Relaxed structures: F-43m InSb(111)A on P-3m1 PtS2(0001)

4 cells of InSb(111)A on 7 of PtS2(0001), with [01-1] along [5-4-10]; the film is strained by +1.9% and +1.9% in the plane and −1.1% along its normal. The learned potential PET-MAD placed the film on the substrate, for up to three pairs of terminations. DFT then relaxed up to 6 Å on each side of the interface, with the rest of the substrate held and the rest of the film rigid, and the same atoms of each slab alone.

The interface (24 In, 35 Pt, 70 S and 24 Sb atoms), relaxed in r2SCAN+rVV10:
153
Lattice="-1.7781 9.2391 0 -7.1123 -6.1594 0 0 0 60.48" pbc="T T F"
S -7.116 -2.06 6.593
S -3.56 -2.06 6.593
S -5.338 1.02 6.593
S -1.782 1.02 6.593
S -7.116 4.1 6.593
S -3.56 4.1 6.593
S -1.782 7.179 6.593
Pt -5.338 -3.087 7.83
Pt -7.116 -0.008 7.83
Pt -3.56 -0.008 7.83
Pt -5.338 3.072 7.83
Pt -1.782 3.072 7.83
Pt -3.56 6.152 7.83
Pt -1.782 9.232 7.83
S -7.116 -4.111 9.043
S -5.338 -1.031 9.043
S -1.782 -1.031 9.043
S -7.116 2.048 9.043
S -3.56 2.048 9.043
S -5.338 5.128 9.043
S -1.782 5.128 9.043
S -7.112 -2.053 11.676
S -3.556 -2.053 11.676
S -5.334 1.027 11.676
S -1.778 1.027 11.676
S -7.112 4.106 11.676
S -3.556 4.106 11.676
S -1.778 7.186 11.676
Pt -5.334 -3.08 12.901
Pt -7.112 0 12.901
Pt -3.556 0 12.901
Pt 0 0 12.901
Pt -5.334 3.08 12.901
Pt -1.778 3.08 12.901
Pt -3.556 6.159 12.901
S -7.112 -4.106 14.127
S -5.334 -1.027 14.127
S -1.778 -1.027 14.127
S -7.112 2.053 14.127
S -3.556 2.053 14.127
S -5.334 5.133 14.127
S -1.778 5.133 14.127
S -7.112 -2.053 16.77
S -3.556 -2.053 16.77
S -5.334 1.027 16.77
S -1.778 1.027 16.77
S -7.112 4.106 16.77
S -3.556 4.106 16.77
S -1.778 7.186 16.77
Pt -5.334 -3.08 17.995
Pt -7.112 0 17.995
Pt -3.556 0 17.995
Pt 0 0 17.995
Pt -5.334 3.08 17.995
Pt -1.778 3.08 17.995
Pt -3.556 6.159 17.995
S -7.112 -4.106 19.22
S -5.334 -1.027 19.22
S -1.778 -1.027 19.22
S -7.112 2.053 19.22
S -3.556 2.053 19.22
S -5.334 5.133 19.22
S -1.778 5.133 19.22
S -7.112 -2.053 21.863
S -3.556 -2.053 21.863
S -5.334 1.027 21.863
S -1.778 1.027 21.863
S -7.112 4.106 21.863
S -3.556 4.106 21.863
S -1.778 7.186 21.863
Pt -5.334 -3.08 23.088
Pt -7.112 0 23.088
Pt -3.556 0 23.088
Pt 0 0 23.088
Pt -5.334 3.08 23.088
Pt -1.778 3.08 23.088
Pt -3.556 6.159 23.088
S -7.112 -4.106 24.314
S -5.334 -1.027 24.314
S -1.778 -1.027 24.314
S -7.112 2.053 24.314
S -3.556 2.053 24.314
S -5.334 5.133 24.314
S -1.778 5.133 24.314
S -7.13 -2.039 26.975
S -3.581 -2.027 26.951
S -5.346 1.01 26.976
S -1.782 1.026 26.997
S -7.133 4.074 26.953
S -3.527 4.109 26.95
S -1.765 7.19 26.977
Pt -5.34 -3.081 28.156
Pt -7.119 0 28.216
Pt -3.575 -0.004 28.21
Pt -8.887 3.07 28.215
Pt -5.339 3.08 28.156
Pt -1.781 3.093 28.211
Pt -3.564 6.159 28.157
S -7.085 -4.126 29.441
S -5.345 -1.057 29.438
S -1.827 -1.047 29.44
S -7.088 2.065 29.442
S -3.562 2.097 29.439
S -5.341 5.132 29.362
S -1.813 5.151 29.438
In -6.488 -4.609 32.347
In -2.592 -1.366 32.339
In -3.436 2.902 32.349
Sb -4.784 0.414 32.572
Sb -0.807 3.993 32.592
Sb -5.368 5.118 32.637
Sb -1.564 7.974 32.588
In -4.477 0.49 35.413
In -0.933 3.607 35.422
In -1.793 8.22 35.423
In -5.367 5.128 35.487
Sb -1.81 1.027 36.343
Sb -5.378 -2.061 36.372
Sb -6.243 2.548 36.37
Sb -2.698 5.66 36.372
In -5.371 -2.074 39.188
In -1.814 1.006 39.188
In -6.26 2.545 39.188
In -2.704 5.625 39.188
Sb -6.26 -4.64 40.083
Sb -2.703 -1.561 40.083
Sb -7.149 -0.021 40.083
Sb -3.592 3.059 40.083
In -6.26 -4.641 42.915
In -2.703 -1.561 42.915
In -7.149 -0.021 42.915
In -3.592 3.059 42.915
Sb -4.481 0.493 43.809
Sb -0.925 3.572 43.809
Sb -5.37 5.112 43.809
Sb -1.814 8.192 43.809
In -4.481 0.492 46.641
In -0.925 3.572 46.641
In -5.371 5.112 46.641
In -1.814 8.191 46.641
Sb -5.37 -2.074 47.536
Sb -1.814 1.006 47.536
Sb -6.259 2.546 47.536
Sb -2.703 5.625 47.536
In -5.285 -2.177 50.391
In -1.81 0.992 50.407
In -6.215 2.648 50.391
In -2.815 5.59 50.391
Sb -7.142 -0.031 50.999
Sb -6.271 -4.656 51.379
Sb -2.69 -1.558 51.382
Sb -3.575 3.034 51.378
In -7.162 -0.041 53.935

The strained slab of F-43m InSb(111)A alone (24 In and 24 Sb atoms), relaxed in r2SCAN+rVV10:
48
Lattice="-1.7781 9.2391 0 -7.1123 -6.1594 0 0 0 34.56" pbc="T T F"
In -6.495 -4.64 6.583
In -2.649 -1.349 6.581
Sb -4.805 0.444 6.587
In -3.445 2.925 6.583
Sb -0.812 3.961 6.586
Sb -5.387 5.123 6.638
Sb -1.623 7.968 6.587
In -4.495 0.522 9.445
In -0.926 3.621 9.443
In -1.815 8.219 9.445
In -5.377 5.142 9.512
Sb -5.378 -2.037 10.398
Sb -1.819 1.042 10.375
Sb -6.268 2.569 10.396
Sb -2.705 5.662 10.398
In -5.378 -2.041 13.22
In -1.822 1.039 13.22
In -6.267 2.579 13.22
In -2.711 5.658 13.22
Sb -6.267 -4.607 14.114
Sb -2.711 -1.527 14.114
Sb -7.156 0.013 14.114
Sb -3.6 3.092 14.114
In -6.267 -4.607 16.946
In -2.711 -1.528 16.946
In -7.156 0.012 16.946
In -3.6 3.092 16.946
Sb -4.489 0.526 17.841
Sb -0.933 3.606 17.841
Sb -5.378 5.145 17.841
Sb -1.822 8.225 17.841
In -4.489 0.525 20.673
In -0.933 3.605 20.673
In -5.378 5.145 20.673
In -1.822 8.225 20.673
Sb -5.378 -2.041 21.567
Sb -1.822 1.039 21.567
Sb -6.267 2.579 21.567
Sb -2.711 5.659 21.567
In -5.293 -2.144 24.423
In -1.817 1.025 24.439
In -6.223 2.681 24.422
In -2.823 5.624 24.422
Sb -7.149 0.002 25.031
Sb -6.279 -4.623 25.41
Sb -2.698 -1.525 25.414
Sb -3.583 3.067 25.409
In -7.17 -0.008 27.966

The interface (24 In, 35 Pt, 70 S and 24 Sb atoms), relaxed in r2SCAN+rVV10:
153
Lattice="-1.7781 9.2391 0 -7.1123 -6.1594 0 0 0 60.48" pbc="T T F"
S -7.116 -2.06 7.113
S -3.56 -2.06 7.113
S -5.338 1.02 7.113
S -1.782 1.02 7.113
S -7.116 4.1 7.113
S -3.56 4.1 7.113
S -1.782 7.179 7.113
Pt -5.338 -3.087 8.35
Pt -7.116 -0.008 8.35
Pt -3.56 -0.008 8.35
Pt -5.338 3.072 8.35
Pt -1.782 3.072 8.35
Pt -3.56 6.152 8.35
Pt -1.782 9.232 8.35
S -7.116 -4.111 9.563
S -5.338 -1.031 9.563
S -1.782 -1.031 9.563
S -7.116 2.048 9.563
S -3.56 2.048 9.563
S -5.338 5.128 9.563
S -1.782 5.128 9.563
S -7.112 -2.053 12.196
S -3.556 -2.053 12.196
S -5.334 1.027 12.196
S -1.778 1.027 12.196
S -7.112 4.106 12.196
S -3.556 4.106 12.196
S -1.778 7.186 12.196
Pt -5.334 -3.08 13.421
Pt -7.112 0 13.421
Pt -3.556 0 13.421
Pt 0 0 13.421
Pt -5.334 3.08 13.421
Pt -1.778 3.08 13.421
Pt -3.556 6.159 13.421
S -7.112 -4.106 14.646
S -5.334 -1.027 14.646
S -1.778 -1.027 14.646
S -7.112 2.053 14.646
S -3.556 2.053 14.646
S -5.334 5.133 14.646
S -1.778 5.133 14.646
S -7.112 -2.053 17.29
S -3.556 -2.053 17.29
S -5.334 1.027 17.29
S -1.778 1.027 17.29
S -7.112 4.106 17.29
S -3.556 4.106 17.29
S -1.778 7.186 17.29
Pt -5.334 -3.08 18.515
Pt -7.112 0 18.515
Pt -3.556 0 18.515
Pt 0 0 18.515
Pt -5.334 3.08 18.515
Pt -1.778 3.08 18.515
Pt -3.556 6.159 18.515
S -7.112 -4.106 19.74
S -5.334 -1.027 19.74
S -1.778 -1.027 19.74
S -7.112 2.053 19.74
S -3.556 2.053 19.74
S -5.334 5.133 19.74
S -1.778 5.133 19.74
S -7.112 -2.053 22.383
S -3.556 -2.053 22.383
S -5.334 1.027 22.383
S -1.778 1.027 22.383
S -7.112 4.106 22.383
S -3.556 4.106 22.383
S -1.778 7.186 22.383
Pt -5.334 -3.08 23.608
Pt -7.112 0 23.608
Pt -3.556 0 23.608
Pt 0 0 23.608
Pt -5.334 3.08 23.608
Pt -1.778 3.08 23.608
Pt -3.556 6.159 23.608
S -7.112 -4.106 24.834
S -5.334 -1.027 24.834
S -1.778 -1.027 24.834
S -7.112 2.053 24.834
S -3.556 2.053 24.834
S -5.334 5.133 24.834
S -1.778 5.133 24.834
S -3.56 -2.091 27.483
S -7.136 -2.035 27.483
S -5.326 1.015 27.507
S -1.802 1.024 27.494
S -7.118 4.054 27.489
S -3.575 4.089 27.517
S -1.778 7.163 27.518
Pt -5.358 -3.098 28.674
Pt -7.116 -0.013 28.734
Pt -3.556 -0.026 28.71
Pt -5.345 3.059 28.739
Pt -1.789 3.07 28.723
Pt -3.566 6.143 28.732
Pt -1.788 9.223 28.72
S -7.125 -4.119 29.947
S -5.385 5.138 29.929
S -5.335 -1.053 29.966
S -1.785 -1.04 29.97
S -7.121 2.036 29.994
S -3.554 2.001 29.965
S -1.771 5.125 29.978
In -5.34 1.105 32.259
Sb -4.089 4 32.404
In -5.732 5.683 33.894
In -0.827 -0.406 34.092
In -1.666 4.34 34.069
Sb -6.795 -3.934 34.342
Sb -3.596 -0.763 34.357
Sb -7.669 0.774 34.357
Sb -3.763 2.691 35.012
In -6.977 -3.739 37.232
In -3.442 -0.647 37.248
In -7.85 0.894 37.242
In -4.357 4.04 37.373
Sb -6.096 -1.155 38.199
Sb -2.54 1.925 38.199
Sb -6.985 3.465 38.199
Sb -3.429 6.544 38.199
In -6.096 -1.155 41.031
In -2.54 1.925 41.031
In -6.985 3.465 41.031
In -3.429 6.544 41.031
Sb -4.318 -3.208 41.925
Sb -0.762 -0.128 41.925
Sb -5.207 1.412 41.925
Sb -1.651 4.491 41.925
In -4.318 -3.208 44.757
In -0.762 -0.128 44.757
In -5.207 1.412 44.757
In -1.651 4.491 44.757
Sb -6.985 -3.721 45.652
Sb -3.429 -0.641 45.652
Sb -7.874 0.898 45.652
Sb -4.318 3.978 45.652
In -6.985 -3.721 48.484
In -3.429 -0.642 48.484
In -7.874 0.898 48.484
In -4.318 3.978 48.484
Sb -2.54 1.923 49.328
Sb -6.084 -1.171 49.388
Sb -6.978 3.482 49.387
Sb -3.448 6.538 49.388
In -6.52 -0.677 52.139
In -7.197 2.834 52.132
In -2.795 6.655 52.135
In -2.542 1.916 52.151
Sb -0.816 -0.082 53.389
Sb -5.127 1.415 53.394
Sb -1.68 4.407 53.395

The strained slab of F-43m InSb(111)A alone (24 In and 24 Sb atoms), relaxed in r2SCAN+rVV10:
48
Lattice="-1.7781 9.2391 0 -7.1123 -6.1594 0 0 0 35.84" pbc="T T F"
Sb -7.01 -3.835 6.814
In -4.786 -3.417 8.802
In -0.633 0.203 8.802
In -1.389 4.031 8.797
In -5.235 1.291 9.464
Sb -3.376 -0.845 9.605
Sb -8.018 0.763 9.603
Sb -4.306 3.975 9.605
Sb -7.012 -3.825 10.518
In -3.426 -0.768 12.547
In -7.933 0.795 12.545
In -4.326 3.925 12.55
In -7.005 -3.814 13.206
Sb -6.116 -1.246 13.595
Sb -2.56 1.834 13.595
Sb -7.005 3.373 13.595
Sb -3.449 6.453 13.595
In -6.116 -1.246 16.428
In -2.56 1.833 16.428
In -7.005 3.373 16.428
In -3.449 6.453 16.428
Sb -4.338 -3.299 17.322
Sb -0.781 -0.22 17.322
Sb -5.227 1.32 17.322
Sb -1.671 4.4 17.322
In -4.338 -3.299 20.154
In -0.782 -0.22 20.154
In -5.227 1.32 20.154
In -1.671 4.4 20.154
Sb -7.005 -3.813 21.049
Sb -3.449 -0.733 21.049
Sb -7.894 0.807 21.049
Sb -4.338 3.887 21.049
In -7.005 -3.813 23.881
In -3.449 -0.733 23.881
In -7.894 0.807 23.881
In -4.338 3.887 23.881
Sb -2.56 1.832 24.724
Sb -6.103 -1.262 24.784
Sb -6.997 3.39 24.784
Sb -3.468 6.447 24.785
In -6.539 -0.769 27.535
In -2.561 1.825 27.547
In -7.217 2.743 27.529
In -2.815 6.564 27.532
Sb -0.836 -0.173 28.786
Sb -5.147 1.323 28.791
Sb -1.7 4.315 28.792
